Relaxed structures from a DFT study of interstitial H in amorphous In-Ga-Zn oxide (In:Ga:Zn = 1:2:1)

They can include metastable forms and reference structures, such as a clean host or a free molecule. Learned potentials proposed many of the starting structures, and made any amorphous part.

A periodic cell (Ga36HIn18O99Zn18, charge +1), relaxed in r2SCAN:
172
Lattice="12.8828 0 0 0 12.8828 0 0 0 12.8828" pbc="T T T"
O 11.364 0.098 0.108
O 3.666 5.626 0.287
O 3.333 2.664 0.572
Ga 1.195 9.226 0.602
O 12.694 5.23 0.845
Ga 4.602 7.2 0.825
Zn 4.825 1.389 0.933
O 9.394 6.834 0.855
In 1.704 6.32 0.993
O 6.393 6.641 1.095
In 8.239 10.526 1.136
In 11.014 8.112 1.19
O 10.332 10.173 1.237
O 8.675 1.923 1.306
Ga 9.297 3.704 1.393
Ga 2.344 12.015 1.427
Ga 6.225 4.762 1.479
Zn 12.267 1.022 1.554
O 2.366 10.207 1.591
Ga 5.292 11.258 1.644
O 0.286 8.084 1.747
O 6.951 12.097 1.688
O 4.037 12.59 1.859
O 3.204 7.517 1.97
O 7.894 4.639 2.204
O 1.082 0.137 2.288
Zn 3.282 3.8 2.329
Zn 8.128 6.832 2.323
O 5.244 9.617 2.414
O 5.902 1.709 2.514
Ga 12.474 4.407 2.546
Ga 7.607 1.015 2.57
O 1.712 4.928 2.64
O 10.598 3.87 2.691
O 7.978 9.002 2.732
O 12.808 2.565 2.831
O 4.955 4.748 2.82
H 10.52 10.603 2.85
Zn 3.391 9.147 2.923
O 11.089 7.988 3.296
O 11.166 0.274 3.366
Ga 1.417 1.673 3.453
Ga 12.827 8.543 3.546
O 3.056 2.378 3.615
Ga 6.398 9.049 3.816
O 10.356 10.623 3.824
Zn 12.827 12.105 3.886
Zn 4.658 1.305 3.974
O 0.36 10.264 4.032
O 8.114 12.769 3.974
In 10.671 2.24 4.074
O 8.495 2.474 4.124
O 12.356 5.411 4.11
O 8.803 6.527 4.07
Zn 8.235 4.389 4.233
Ga 5.142 5.705 4.379
O 5.391 7.549 4.35
In 9.454 8.801 4.364
Ga 9.809 12.238 4.515
In 1.535 5.718 4.577
O 1.114 7.747 4.733
Zn 10.696 6.043 4.772
O 3.364 9.6 4.805
O 0.784 0.745 4.895
O 5.982 10.606 4.854
O 3.655 12.697 4.913
O 6.631 5.07 5.327
O 3.54 5.876 5.367
O 7.628 8.746 5.439
Ga 4.305 11.07 5.457
In 7.78 1.158 5.717
O 5.612 1.801 5.714
O 10.009 0.721 5.786
O 1.446 3.989 5.789
In 1.405 9.592 5.816
O 11.344 2.939 5.931
Ga 2.127 0.216 6.022
O 9.379 4.943 5.983
O 10.25 7.678 6.008
In 8.041 6.673 6.095
In 4.075 7.857 6.078
O 9.114 11.069 6.077
Ga 7.295 10.649 6.164
Zn 6.368 3.52 6.59
O 1.361 11.553 6.567
Ga 0.013 3.528 6.803
O 6.73 12.48 6.796
In 3.101 3.485 6.895
Ga 4.897 0.59 7.024
Ga 11.325 1.173 7.083
O 3.099 1.37 7.122
O 12.592 9.34 7.075
O 7.941 2.613 7.276
Ga 10.018 3.866 7.32
O 2.894 9.055 7.321
O 4.298 11.54 7.276
Ga 11.012 8.485 7.433
O 0.225 1.754 7.456
O 5.452 7.181 7.483
O 4.869 4.042 7.601
O 11.37 12.282 7.706
O 11.881 4.731 7.769
O 6.88 9.973 7.838
Ga 9.732 11.427 7.799
O 8.061 7.094 8.173
In 0.073 11.07 8.191
O 10.38 2.236 8.28
Ga 6.634 8.276 8.392
O 10.171 9.778 8.517
O 1.887 3.798 8.612
Zn 5.222 5.561 8.665
Ga 3.263 10.34 8.666
In 6.21 11.704 8.849
O 5.434 0.868 8.854
O 11.118 7.364 8.92
O 8.643 12.436 8.942
O 9.406 4.474 9.029
In 8.518 1.681 9.116
Ga 12.085 5.855 9.199
O 1.843 11.397 9.23
In 1.13 1.778 9.303
Ga 8.338 5.852 9.523
O 0.934 6.456 9.634
Ga 2.243 5.109 9.846
O 6.691 5.117 9.919
O 3.819 6.065 9.944
O 4.491 10.97 9.925
O 2.873 8.836 9.991
O 5.948 8.359 10.085
O 0.065 9.512 10.108
Zn 10.603 3.416 10.195
O 12.827 0.088 10.295
Ga 4.515 1.549 10.293
O 12.498 2.747 10.402
Ga 1.247 8.125 10.439
In 10.923 8.848 10.415
O 2.702 1.323 10.52
O 4.633 3.361 10.645
Ga 4.225 7.75 10.559
O 7.007 11.072 10.655
Zn 8.893 11.527 10.712
O 11.526 5.172 10.836
O 7.496 2.198 10.853
O 10.119 1.642 10.962
Ga 6.458 3.684 11.041
O 8.836 6.65 11.084
In 0.933 11.359 11.095
O 10.515 10.69 11.209
Ga 11.862 1.156 11.45
O 2.018 4.345 11.514
Zn 3.957 11.879 11.526
Ga 6.078 9.642 11.558
O 5.096 0.706 11.901
In 0.003 3.997 12.069
Ga 10.271 5.973 12.115
O 11.306 7.622 12.073
Ga 3.823 4.039 12.238
O 4.738 8.278 12.245
Zn 6.655 12.455 12.172
O 1.562 7.868 12.279
Zn 8.894 1.339 12.381
Zn 2.063 1.521 12.382
O 2.286 12.341 12.457
O 8.551 12.285 12.506
Zn 7.771 7.329 12.564
O 7.573 9.204 12.576
O 9.947 4.206 12.653
O 5.262 10.959 12.682
O 0.214 2.002 12.811
O 5.856 3.917 12.804
O 0.06 10.529 12.823
Ga 11.168 11.195 12.837

A periodic cell (Ga36HIn18O99Zn18, charge +1), relaxed in r2SCAN:
172
Lattice="12.8828 0 0 0 12.8828 0 0 0 12.8828" pbc="T T T"
O 11.277 0.113 0.112
O 3.659 5.631 0.28
O 3.325 2.664 0.573
Ga 1.183 9.232 0.601
O 12.692 5.226 0.846
O 9.385 6.829 0.84
Ga 4.598 7.205 0.816
Zn 4.821 1.392 0.928
In 1.7 6.321 0.99
O 6.388 6.634 1.081
In 8.217 10.481 1.126
In 11.009 8.095 1.188
O 10.326 10.152 1.222
O 8.751 1.864 1.378
Ga 9.299 3.68 1.383
Ga 2.347 12.014 1.42
Zn 12.273 1.02 1.548
Ga 6.217 4.754 1.456
O 2.359 10.207 1.59
Ga 5.301 11.271 1.648
O 0.28 8.087 1.743
O 6.969 12.089 1.717
O 4.033 12.591 1.882
O 3.203 7.519 1.966
O 7.887 4.61 2.175
O 1.076 0.132 2.275
Zn 3.276 3.804 2.324
Zn 8.124 6.812 2.31
O 5.245 9.623 2.407
O 5.913 1.71 2.501
Ga 12.465 4.402 2.546
Ga 7.596 0.966 2.574
O 1.707 4.93 2.641
O 10.597 3.858 2.686
O 7.967 8.973 2.72
O 12.816 2.561 2.814
O 4.954 4.743 2.809
H 10.499 10.598 2.835
Zn 3.394 9.148 2.918
O 11.086 7.977 3.29
O 11.163 0.268 3.374
Ga 1.423 1.672 3.438
Ga 12.82 8.538 3.543
O 3.063 2.371 3.606
Ga 6.388 9.037 3.812
O 10.327 10.615 3.807
Zn 12.822 12.101 3.885
Zn 4.686 1.346 3.983
O 0.344 10.26 4.034
O 8.107 12.768 4.004
In 10.645 2.232 4.074
O 12.346 5.397 4.118
O 8.798 6.503 4.058
O 8.491 2.487 4.153
Zn 8.229 4.396 4.221
O 5.358 7.55 4.337
Ga 5.133 5.702 4.368
In 9.448 8.783 4.352
Ga 9.802 12.224 4.528
In 1.522 5.709 4.581
O 1.115 7.742 4.723
Zn 10.69 6.017 4.802
O 3.348 9.619 4.799
O 0.809 0.733 4.877
O 5.975 10.59 4.856
O 3.755 12.751 5.061
O 6.624 5.081 5.318
O 3.531 5.854 5.368
O 7.62 8.732 5.425
Ga 4.31 11.047 5.493
In 7.78 1.168 5.73
O 5.628 1.846 5.719
O 9.997 0.701 5.805
O 1.427 3.98 5.794
In 1.394 9.588 5.813
O 11.308 2.917 5.94
O 9.368 4.947 5.995
O 10.243 7.671 6.001
Ga 2.11 0.237 6.054
In 8.034 6.67 6.091
In 4.054 7.845 6.072
O 9.113 11.049 6.073
Ga 7.294 10.647 6.158
Zn 6.384 3.54 6.596
O 1.366 11.554 6.564
Ga 12.86 3.525 6.794
O 6.698 12.482 6.771
In 3.096 3.513 6.898
Ga 4.864 0.589 6.967
Ga 11.313 1.161 7.099
O 12.578 9.342 7.068
O 3.071 1.393 7.154
O 7.995 2.655 7.265
Ga 9.921 3.806 7.322
O 2.861 9.018 7.316
O 4.305 11.46 7.322
O 0.217 1.747 7.448
Ga 11.003 8.475 7.429
O 5.449 7.193 7.47
O 4.874 4.052 7.6
O 11.373 12.266 7.705
O 11.859 4.719 7.767
O 6.904 9.976 7.839
Ga 9.733 11.414 7.793
O 8.059 7.096 8.168
In 0.077 11.061 8.192
O 10.377 2.21 8.317
Ga 6.634 8.279 8.386
O 10.16 9.764 8.517
O 1.891 3.805 8.62
Zn 5.209 5.58 8.655
Ga 3.263 10.305 8.671
O 5.38 0.84 8.814
In 6.16 11.698 8.824
O 11.122 7.356 8.914
O 8.648 12.425 8.927
O 9.381 4.456 9.043
In 8.512 1.66 9.144
Ga 12.077 5.836 9.188
O 1.852 11.38 9.222
In 1.156 1.792 9.281
Ga 8.33 5.852 9.517
O 0.922 6.445 9.64
Ga 2.238 5.108 9.86
O 6.667 5.165 9.925
O 3.809 6.069 9.945
O 2.861 8.815 9.982
O 4.487 10.917 9.964
O 5.941 8.363 10.076
O 0.065 9.509 10.113
Zn 10.574 3.411 10.222
O 12.841 0.072 10.283
Ga 4.534 1.564 10.276
O 12.497 2.744 10.384
Ga 1.236 8.111 10.438
In 10.922 8.836 10.408
O 2.712 1.315 10.511
O 4.59 3.381 10.625
Ga 4.224 7.749 10.56
O 6.989 11.104 10.633
O 7.337 2.166 10.722
Zn 8.88 11.474 10.678
O 11.518 5.163 10.83
O 10.105 1.626 11.011
Ga 6.428 3.696 10.996
O 8.842 6.646 11.076
In 0.954 11.348 11.086
O 10.53 10.695 11.184
Ga 11.887 1.165 11.404
O 1.999 4.345 11.528
Ga 6.054 9.67 11.534
Zn 3.968 11.891 11.529
O 5.088 0.716 11.899
In 12.868 3.99 12.069
Ga 10.268 5.967 12.111
O 11.309 7.617 12.07
Zn 6.681 12.507 12.129
Ga 3.816 4.04 12.236
O 4.724 8.295 12.242
O 1.551 7.875 12.28
Zn 2.071 1.522 12.365
Zn 7.756 7.322 12.541
O 7.556 9.195 12.535
O 8.548 12.168 12.521
O 2.291 12.342 12.455
Zn 9.289 1.055 12.635
O 9.975 4.192 12.656
O 5.288 10.989 12.689
O 0.203 1.971 12.792
O 5.84 3.916 12.779
O 0.061 10.562 12.83
Ga 11.159 11.177 12.826

A periodic cell (Ga36HIn18O99Zn18, charge +1), relaxed in HSE06:
172
Lattice="12.8828 0 0 0 12.8828 0 0 0 12.8828" pbc="T T T"
O 11.262 0.117 0.139
O 3.639 5.608 0.287
O 3.318 2.655 0.556
Ga 1.164 9.232 0.595
O 12.723 5.208 0.846
Ga 4.592 7.174 0.796
Zn 4.791 1.372 0.907
O 9.405 6.829 0.86
In 1.7 6.331 1.008
O 6.38 6.622 1.088
In 8.217 10.442 1.121
In 10.996 8.131 1.199
O 10.317 10.172 1.225
O 8.708 1.834 1.386
Ga 9.273 3.641 1.367
Ga 6.22 4.747 1.449
Ga 2.334 11.995 1.39
Zn 12.28 1.034 1.564
O 2.344 10.195 1.583
Ga 5.296 11.242 1.611
O 0.26 8.097 1.743
O 6.978 12.009 1.757
O 4.031 12.557 1.798
O 3.21 7.516 1.945
O 7.893 4.604 2.157
O 1.087 0.121 2.263
Zn 3.281 3.818 2.327
Zn 8.165 6.779 2.341
O 5.261 9.621 2.408
Ga 7.548 0.867 2.516
O 5.902 1.659 2.472
Ga 12.479 4.39 2.542
O 10.631 3.787 2.598
O 1.717 4.951 2.651
O 7.987 8.935 2.726
O 12.859 2.564 2.811
O 4.974 4.738 2.813
H 10.47 10.615 2.834
Zn 3.41 9.143 2.897
O 11.071 8.014 3.283
O 11.172 0.292 3.394
Ga 1.443 1.655 3.428
Ga 12.806 8.548 3.542
O 3.072 2.368 3.582
Ga 6.413 9.029 3.809
O 10.287 10.639 3.798
Zn 12.833 12.11 3.89
Zn 4.683 1.333 3.977
O 0.329 10.258 4.048
O 8.117 12.829 4.011
In 10.651 2.254 4.091
O 12.34 5.384 4.11
O 8.83 6.437 4.094
O 8.558 2.562 4.241
Zn 8.23 4.424 4.243
O 5.402 7.55 4.338
Ga 5.144 5.711 4.367
In 9.466 8.797 4.374
Ga 9.803 12.256 4.523
In 1.52 5.719 4.581
O 1.079 7.737 4.723
O 3.371 9.587 4.788
O 0.834 0.733 4.875
Zn 10.714 6.001 4.877
O 6.007 10.573 4.856
O 3.706 12.674 4.888
O 6.627 5.093 5.335
O 3.529 5.92 5.314
O 7.657 8.715 5.43
Ga 4.328 11.044 5.439
In 7.805 1.209 5.741
O 5.633 1.803 5.694
O 10.002 0.707 5.81
O 1.448 4.035 5.834
In 1.415 9.566 5.795
O 11.366 2.925 5.929
Ga 2.177 0.186 5.977
O 10.286 7.697 6.004
O 9.408 4.981 6.125
In 8.057 6.665 6.109
In 4.079 7.851 6.056
O 9.123 11.062 6.076
Ga 7.311 10.664 6.162
O 1.402 11.531 6.519
Zn 6.349 3.528 6.593
Ga 0.003 3.532 6.805
O 6.731 12.484 6.786
In 3.068 3.445 6.931
Ga 4.918 0.584 6.985
Ga 11.31 1.203 7.09
O 3.125 1.356 7.058
O 12.619 9.34 7.079
O 7.881 2.604 7.321
O 2.893 9.036 7.294
O 4.306 11.514 7.251
Ga 11.041 8.484 7.442
O 0.218 1.774 7.481
Ga 10.052 3.899 7.45
O 4.825 4.084 7.546
O 5.44 7.205 7.47
O 11.395 12.296 7.688
O 11.882 4.728 7.799
O 6.887 9.973 7.82
Ga 9.757 11.439 7.785
In 0.095 11.098 8.112
O 8.049 7.095 8.177
O 10.347 2.227 8.284
Ga 6.63 8.282 8.372
O 10.203 9.789 8.508
O 1.875 3.791 8.634
Zn 5.196 5.579 8.634
Ga 3.238 10.314 8.645
O 5.368 0.824 8.829
In 6.148 11.683 8.804
O 11.139 7.371 8.933
O 8.687 12.436 8.933
In 8.516 1.67 9.12
O 9.417 4.484 9.154
Ga 12.054 5.831 9.247
O 1.814 11.37 9.201
In 1.062 1.84 9.343
Ga 8.304 5.863 9.537
O 0.912 6.437 9.661
Ga 2.24 5.113 9.846
O 6.652 5.149 9.903
O 3.802 6.075 9.927
O 4.46 10.941 9.903
O 2.856 8.812 9.973
O 5.933 8.373 10.057
O 0.081 9.501 10.143
O 12.825 0.11 10.32
Ga 4.489 1.55 10.263
O 12.417 2.791 10.431
Ga 1.243 8.104 10.45
In 10.952 8.874 10.402
O 2.67 1.332 10.488
Ga 4.223 7.753 10.537
O 4.59 3.358 10.622
Zn 10.353 3.511 10.6
O 6.986 11.073 10.593
O 7.382 2.193 10.717
Zn 8.882 11.48 10.666
O 11.533 5.218 10.917
Ga 6.42 3.682 10.98
O 10.08 1.615 11.061
O 8.802 6.644 11.102
In 0.912 11.353 11.059
O 10.53 10.708 11.196
Ga 11.862 1.196 11.43
O 2.02 4.332 11.501
Ga 6.084 9.636 11.524
Zn 3.961 11.856 11.512
O 5.069 0.693 11.865
Zn 6.656 12.48 12.049
In 0.039 4 12.07
Ga 10.248 6.026 12.132
O 11.262 7.681 12.084
Ga 3.819 4.027 12.23
O 4.748 8.255 12.222
O 1.544 7.871 12.292
Zn 2.062 1.499 12.356
O 2.277 12.307 12.419
O 7.566 9.175 12.536
O 8.497 12.134 12.519
O 9.865 4.21 12.602
Zn 7.728 7.296 12.576
Zn 9.283 0.986 12.673
O 5.301 10.959 12.654
O 0.203 1.976 12.795
O 5.834 3.935 12.761
O 0.058 10.572 12.825
Ga 11.165 11.185 12.832

A periodic cell (Ga36HIn18O99Zn18, charge +1), relaxed in r2SCAN:
172
Lattice="12.8828 0 0 0 12.8828 0 0 0 12.8828" pbc="T T T"
O 11.247 0.08 0.049
O 3.614 5.467 0.47
O 3.291 2.577 0.56
Ga 1.167 9.213 0.597
O 12.691 5.217 0.818
Zn 4.771 1.267 0.897
In 8.201 10.387 0.945
In 1.659 6.284 0.985
O 9.575 6.616 1.002
Ga 4.555 7.082 0.988
O 10.255 10.098 1.118
O 6.379 6.587 1.241
In 10.984 8.102 1.215
Ga 9.352 3.848 1.299
O 8.864 2.012 1.363
Ga 2.306 11.977 1.399
Zn 12.209 1.025 1.518
Ga 6.204 4.695 1.491
O 2.401 10.163 1.542
Ga 5.147 11.003 1.559
O 0.235 8.085 1.731
O 6.857 11.657 1.92
O 4.037 12.471 1.857
O 3.104 7.468 2.02
O 1.024 0.117 2.176
O 7.862 4.491 2.181
Zn 3.26 3.779 2.318
Zn 8.143 6.898 2.256
O 5.936 1.685 2.402
O 5.159 9.376 2.378
Ga 12.518 4.422 2.533
O 10.631 3.944 2.615
O 1.684 4.894 2.647
O 8.002 8.972 2.697
Ga 7.728 1.588 2.752
O 12.818 2.582 2.82
H 7.148 11.959 2.823
O 4.96 4.675 2.88
Zn 3.291 9.092 2.999
O 11.11 0.428 3.186
Ga 1.373 1.576 3.387
O 11.082 8.041 3.352
O 3.035 2.258 3.522
Ga 12.838 8.58 3.533
O 8.056 0.016 3.807
Ga 6.389 8.967 3.779
Zn 12.558 11.957 3.831
Zn 4.701 1.354 3.907
In 10.726 2.343 4.01
O 8.802 6.437 4.011
O 0.536 10.258 3.959
O 10.675 10.813 3.999
O 12.35 5.448 4.078
O 8.479 2.581 4.183
Zn 8.275 4.506 4.24
In 9.549 9.127 4.342
Ga 9.784 12.327 4.329
Ga 5.164 5.676 4.421
O 5.341 7.524 4.415
In 1.521 5.741 4.553
Zn 10.707 6.233 4.566
O 1.134 7.755 4.701
O 0.759 0.598 4.804
O 5.985 10.573 4.772
O 3.358 9.592 4.86
O 3.869 12.754 5.237
O 6.667 5.131 5.372
O 3.537 5.772 5.418
O 7.678 8.759 5.363
O 5.696 1.962 5.546
Ga 4.353 10.999 5.546
O 9.977 0.785 5.64
O 1.408 4.015 5.735
In 7.794 1.102 5.775
In 1.391 9.597 5.833
O 11.377 2.955 5.877
O 10.225 7.784 5.948
Ga 2.077 0.288 6.022
O 8.957 11.223 6.025
O 9.395 4.968 6.072
In 8.184 6.74 6.074
In 3.985 7.81 6.126
Ga 7.251 10.569 6.131
Zn 6.444 3.592 6.582
O 1.506 11.566 6.618
O 6.482 12.507 6.694
Ga 4.857 0.841 6.807
Ga 0.006 3.559 6.773
In 3.095 3.669 6.828
Ga 11.294 1.217 6.968
O 3.05 1.541 7.002
O 12.551 9.455 7.045
O 7.846 2.512 7.329
O 0.228 1.758 7.379
Ga 10.088 3.951 7.41
Ga 11.019 8.53 7.395
O 2.63 8.771 7.381
O 4.364 10.903 7.383
O 5.378 7.223 7.542
O 11.387 12.309 7.523
O 4.892 3.987 7.605
Ga 9.739 11.462 7.699
O 11.884 4.748 7.785
O 7.024 9.987 7.863
O 10.392 2.257 8.204
O 8.023 7.07 8.18
In 0.107 11.186 8.15
Ga 6.63 8.295 8.36
O 10.154 9.824 8.456
O 1.848 3.859 8.563
Zn 5.208 5.545 8.616
O 5.131 0.806 8.715
Ga 3.222 10.094 8.697
In 5.962 11.689 8.663
O 11.101 7.401 8.879
O 8.756 12.507 8.856
In 8.606 1.701 9.136
O 9.368 4.452 9.131
Ga 12.042 5.881 9.221
O 1.884 11.287 9.247
In 1.029 1.896 9.255
Ga 8.258 5.837 9.548
O 0.903 6.449 9.652
Ga 2.227 5.12 9.838
O 6.632 5.039 9.892
O 3.82 6.023 9.916
O 4.5 10.805 10.021
O 5.947 8.434 10.06
O 2.904 8.737 10.081
O 0.07 9.495 10.145
O 12.782 0.071 10.207
Ga 4.333 1.552 10.187
In 10.9 8.936 10.35
O 12.362 2.8 10.369
O 2.539 1.355 10.492
Ga 1.227 8.096 10.463
O 6.947 11.434 10.486
O 4.526 3.336 10.628
Zn 10.357 3.553 10.586
Ga 4.288 7.665 10.589
Zn 8.875 11.595 10.627
O 7.246 2.017 10.702
O 11.477 5.287 10.879
O 10.015 1.621 11.033
Ga 6.358 3.601 10.993
O 10.508 10.8 11.135
In 0.916 11.364 11.067
O 8.561 6.628 11.173
Ga 11.824 1.172 11.338
Ga 6.066 9.957 11.273
O 1.988 4.362 11.511
Zn 3.94 11.861 11.537
Zn 6.816 0.211 11.662
O 4.961 0.705 11.812
In 12.851 4.028 12.024
O 11.133 7.745 12.029
Ga 10.107 6.114 12.116
Ga 3.776 3.98 12.26
Zn 7.079 7.366 12.254
O 1.547 7.839 12.3
O 5.009 7.775 12.252
O 7.509 9.252 12.278
Zn 1.982 1.496 12.387
O 2.255 12.341 12.434
O 9.839 4.24 12.48
O 8.352 12.246 12.529
O 5.112 10.782 12.643
Zn 9.372 0.958 12.771
O 0.109 1.988 12.753
O 5.815 3.907 12.77
O 0.065 10.562 12.831
Ga 11.161 11.132 12.816

A periodic cell (Ga36HIn18O99Zn18, charge +1), relaxed in HSE06:
172
Lattice="12.8828 0 0 0 12.8828 0 0 0 12.8828" pbc="T T T"
O 11.238 0.08 0.063
O 3.591 5.433 0.487
O 3.283 2.561 0.552
Ga 1.154 9.216 0.588
O 12.723 5.202 0.832
Zn 4.762 1.266 0.892
In 8.205 10.379 0.938
In 1.658 6.29 1.006
O 9.578 6.639 1.004
Ga 4.55 7.033 0.969
O 10.248 10.104 1.113
O 6.374 6.576 1.241
In 10.976 8.118 1.203
Ga 9.363 3.837 1.312
O 8.865 2.009 1.371
Ga 2.305 11.967 1.372
Zn 12.217 1.025 1.525
Ga 6.217 4.688 1.488
O 2.377 10.16 1.543
Ga 5.166 11.013 1.543
O 0.216 8.101 1.722
O 4.035 12.46 1.815
O 6.88 11.647 1.914
O 3.12 7.465 2.003
O 1.043 0.121 2.156
O 7.874 4.495 2.179
Zn 3.268 3.798 2.321
Zn 8.15 6.887 2.265
O 5.949 1.677 2.391
O 5.168 9.416 2.4
Ga 12.535 4.412 2.545
O 10.65 3.919 2.616
O 1.692 4.909 2.667
O 8.003 8.965 2.701
Ga 7.734 1.591 2.761
O 12.838 2.577 2.817
H 7.168 11.962 2.809
O 4.979 4.684 2.88
Zn 3.309 9.095 2.977
O 11.12 0.43 3.214
O 11.078 8.051 3.336
Ga 1.391 1.57 3.366
O 3.045 2.26 3.506
Ga 12.828 8.592 3.522
O 8.058 0.021 3.811
Ga 6.401 8.979 3.782
Zn 12.568 11.967 3.846
Zn 4.717 1.378 3.904
In 10.721 2.341 4.017
O 8.818 6.43 4.024
O 0.519 10.258 3.972
O 10.642 10.811 4.017
O 12.361 5.439 4.083
O 8.485 2.58 4.186
Zn 8.272 4.506 4.256
In 9.552 9.116 4.33
Ga 9.78 12.334 4.345
Ga 5.173 5.695 4.416
O 5.38 7.537 4.426
In 1.527 5.754 4.561
Zn 10.729 6.257 4.552
O 1.106 7.755 4.688
O 0.798 0.599 4.79
O 6.008 10.558 4.803
O 3.369 9.577 4.854
O 3.899 12.73 5.215
O 6.669 5.139 5.371
O 3.539 5.827 5.377
O 7.717 8.762 5.375
O 5.715 1.946 5.537
Ga 4.367 10.979 5.544
O 9.972 0.797 5.646
In 7.797 1.087 5.785
O 1.416 4.074 5.791
In 1.404 9.574 5.817
O 11.389 2.955 5.865
O 10.249 7.79 5.948
Ga 2.132 0.257 5.972
O 9.378 4.962 6.103
In 8.214 6.744 6.078
In 3.997 7.811 6.12
O 8.947 11.268 6.06
Ga 7.274 10.552 6.15
Zn 6.436 3.585 6.566
O 1.536 11.551 6.574
O 6.473 12.509 6.714
Ga 4.88 0.832 6.801
Ga 12.877 3.575 6.772
In 3.068 3.623 6.873
Ga 11.287 1.247 6.97
O 3.071 1.52 6.958
O 12.57 9.466 7.038
O 7.799 2.47 7.345
O 0.213 1.794 7.405
Ga 10.094 3.983 7.444
Ga 11.04 8.542 7.392
O 2.633 8.762 7.362
O 4.35 10.885 7.376
O 11.404 12.335 7.514
O 4.871 4.013 7.559
O 5.356 7.241 7.561
Ga 9.76 11.481 7.713
O 11.882 4.756 7.801
O 7.009 9.982 7.872
In 0.128 11.216 8.075
O 10.368 2.277 8.193
O 8.005 7.06 8.179
Ga 6.623 8.291 8.365
O 10.182 9.838 8.449
O 1.852 3.84 8.598
Zn 5.192 5.543 8.607
O 5.1 0.791 8.716
Ga 3.2 10.08 8.686
In 5.918 11.672 8.655
O 11.124 7.419 8.877
O 8.805 12.525 8.883
In 8.601 1.702 9.132
O 9.365 4.465 9.153
Ga 12.039 5.89 9.239
O 1.844 11.264 9.225
In 0.985 1.912 9.283
Ga 8.236 5.833 9.553
O 0.902 6.439 9.668
O 6.621 5.018 9.875
Ga 2.225 5.116 9.851
O 3.812 6.02 9.916
O 4.474 10.798 10.009
O 5.945 8.441 10.066
O 2.901 8.719 10.07
O 12.772 0.095 10.235
Ga 4.308 1.541 10.185
O 0.084 9.473 10.184
In 10.927 8.947 10.343
O 12.341 2.819 10.392
O 2.516 1.358 10.476
Ga 1.236 8.081 10.48
O 6.933 11.435 10.457
O 4.517 3.319 10.636
Zn 10.342 3.567 10.618
Ga 4.29 7.662 10.577
Zn 8.872 11.596 10.631
O 7.247 2.025 10.691
O 11.478 5.303 10.896
O 10.008 1.633 11.05
Ga 6.343 3.595 10.989
In 0.885 11.362 11.042
O 10.5 10.786 11.144
O 8.535 6.603 11.183
Ga 6.075 9.965 11.262
Ga 11.808 1.187 11.361
O 1.981 4.353 11.514
Zn 3.939 11.846 11.54
Zn 6.808 0.217 11.618
O 4.949 0.694 11.798
In 12.851 4.037 12.033
O 11.097 7.76 12.024
Ga 10.09 6.125 12.121
O 5.002 7.724 12.24
Ga 3.762 3.96 12.263
Zn 7.063 7.37 12.254
O 1.549 7.831 12.316
O 7.499 9.257 12.283
Zn 1.968 1.481 12.375
O 2.238 12.316 12.407
O 9.849 4.256 12.504
O 8.333 12.244 12.513
O 5.11 10.757 12.634
Zn 9.36 0.944 12.779
O 0.1 1.996 12.751
O 5.813 3.914 12.765
O 0.059 10.566 12.819
Ga 11.16 11.135 12.813
